Relaxed point defects in CaGa3Si (I4mm)

Each is one defect in a periodic cell, named by the atoms that it adds and removes. Nearby atoms may have rearranged, and its site needn't be the most stable one. Unless it was free, the lattice is the bulk crystal's, which may come from another functional.

One interstitial H atom (Ca2Ga6HSi2), relaxed in r2SCAN with the lattice free:
11
Lattice="-1.5935 2.3987 5.4963 4.1252 -4.0187 0.0103 4.8565 4.6674 0.7403" pbc="T T T"
Ca 4.486 0.468 0.457
Ca 8.922 0.659 0.747
Ga 2.139 2.144 1.66
Ga 6.516 2.395 1.868
Ga 2.153 -0.267 2.55
Ga 4.318 2.5 3.048
Ga 4.532 -1.015 3.301
Ga 3.088 4.663 3.448
Si 0.836 0.757 4.37
Si 5.118 0.955 4.777
H 2.229 0.996 5.048
